Relaxed structures from a DFT study of the reaction SiH4(g) + Cl* → H* + SiH3Cl(g) (exchange with a surface group; the two bonds swap partners) at a surface Ge atom next to Si on Cl-covered Si(001)-2×1

They can include metastable forms and reference structures, such as a clean host or a free molecule. Learned potentials proposed many of the starting structures, and made any amorphous part.

A slab (Cl16GeH36Si112), relaxed in r2SCAN+rVV10 with the first 64 atoms held:
165
Lattice="15.3748 0 0 0 15.3748 0 0 0 27.5" pbc="T T F"
H 1.922 0.789 6
H 5.766 0.789 6
H 9.609 0.789 6
H 13.453 0.789 6
H 1.922 3.055 6
H 5.766 3.055 6
H 9.609 3.055 6
H 13.453 3.055 6
H 1.922 4.633 6
H 5.766 4.633 6
H 9.609 4.633 6
H 13.453 4.633 6
H 1.922 6.899 6
H 5.766 6.899 6
H 9.609 6.899 6
H 13.453 6.899 6
H 1.922 8.476 6
H 5.766 8.476 6
H 9.609 8.476 6
H 13.453 8.476 6
H 1.922 10.742 6
H 5.766 10.742 6
H 9.609 10.742 6
H 13.453 10.742 6
H 1.922 12.32 6
H 5.766 12.32 6
H 9.609 12.32 6
H 13.453 12.32 6
H 1.922 14.586 6
H 5.766 14.586 6
H 9.609 14.586 6
H 13.453 14.586 6
Si 1.922 1.922 6.968
Si 5.766 1.922 6.968
Si 9.609 1.922 6.968
Si 13.453 1.922 6.968
Si 1.922 5.766 6.968
Si 5.766 5.766 6.968
Si 9.609 5.766 6.968
Si 13.453 5.766 6.968
Si 1.922 9.609 6.968
Si 5.766 9.609 6.968
Si 9.609 9.609 6.968
Si 13.453 9.609 6.968
Si 1.922 13.453 6.968
Si 5.766 13.453 6.968
Si 9.609 13.453 6.968
Si 13.453 13.453 6.968
Si 0 1.922 8.327
Si 3.844 1.922 8.327
Si 7.687 1.922 8.327
Si 11.531 1.922 8.327
Si 0 5.766 8.327
Si 3.844 5.766 8.327
Si 7.687 5.766 8.327
Si 11.531 5.766 8.327
Si 0 9.609 8.327
Si 3.844 9.609 8.327
Si 7.687 9.609 8.327
Si 11.531 9.609 8.327
Si 0 13.453 8.327
Si 3.844 13.453 8.327
Si 7.687 13.453 8.327
Si 11.531 13.453 8.327
Si 3.874 0 9.684
Si 7.657 0 9.684
Si 11.562 0 9.684
Si 15.344 0 9.684
Si 3.873 3.843 9.683
Si 7.658 3.844 9.685
Si 11.563 3.843 9.683
Si 15.345 3.843 9.683
Si 3.874 7.687 9.685
Si 7.657 7.687 9.685
Si 11.559 7.687 9.686
Si 15.343 7.687 9.685
Si 3.873 11.532 9.683
Si 7.658 11.531 9.685
Si 11.563 11.532 9.683
Si 15.345 11.531 9.683
Si 1.922 0 10.964
Si 9.61 0 10.964
Si 1.922 3.844 10.964
Si 9.612 3.843 10.964
Si 1.921 7.688 10.965
Si 9.607 7.687 10.97
Si 1.922 11.531 10.964
Si 9.612 11.533 10.963
Si 5.765 0 11.119
Si 13.453 0 11.119
Si 5.764 3.841 11.116
Si 13.454 3.842 11.117
Si 5.766 7.687 11.12
Si 13.452 7.687 11.12
Si 5.764 11.534 11.116
Si 13.454 11.533 11.117
Si 1.922 1.922 12.287
Si 9.61 1.921 12.287
Si 1.921 5.766 12.287
Si 9.609 5.762 12.291
Si 1.921 9.61 12.287
Si 9.609 9.614 12.289
Si 1.922 13.453 12.287
Si 9.61 13.454 12.287
Si 5.765 1.921 12.517
Si 13.454 1.922 12.516
Si 5.759 5.761 12.513
Si 13.454 5.763 12.515
Si 5.758 9.614 12.512
Si 13.454 9.612 12.514
Si 5.764 13.454 12.517
Si 13.453 13.453 12.516
Si 0.093 1.922 13.768
Si 3.75 1.922 13.769
Si 7.78 1.916 13.767
Si 11.439 1.921 13.767
Si 7.771 5.728 13.76
Si 0.092 5.765 13.768
Si 3.749 5.765 13.77
Si 11.442 5.76 13.77
Si 0.092 9.609 13.767
Si 3.748 9.61 13.77
Si 7.771 9.648 13.757
Si 11.442 9.617 13.77
Si 0.093 13.453 13.767
Si 3.75 13.453 13.769
Si 7.78 13.459 13.766
Si 11.439 13.454 13.769
Si 0.712 0 14.982
Si 3.131 0 14.982
Si 8.401 0 14.981
Si 10.82 0.001 14.982
Si 0.712 3.843 14.982
Si 3.131 3.843 14.984
Si 8.4 3.828 14.989
Si 10.82 3.839 14.985
Si 0.712 7.687 14.981
Si 3.131 7.687 14.984
Ge 8.413 7.689 14.977
Si 10.872 7.689 14.992
Si 0.71 11.531 14.981
Si 3.13 11.532 14.984
Si 8.398 11.548 14.988
Si 10.817 11.536 14.987
Cl 0.008 0 16.916
Cl 3.834 0.001 16.916
Cl 7.696 0.001 16.915
Cl 11.523 0.001 16.916
Cl 0.007 3.844 16.916
Cl 3.836 3.844 16.917
Cl 7.696 3.839 16.921
Cl 11.53 3.836 16.916
Cl 0.013 7.687 16.917
Cl 3.826 7.687 16.919
Cl 11.576 7.693 16.921
Cl 0.002 11.53 16.914
Cl 3.83 11.532 16.919
Cl 7.692 11.537 16.918
Cl 11.517 11.533 16.922
Cl 7.656 7.7 17.008
H 9.846 5.675 18.972
H 7.561 5.793 19.767
Si 8.962 6.192 20.042
H 9.057 7.669 20.098
H 9.383 5.622 21.345
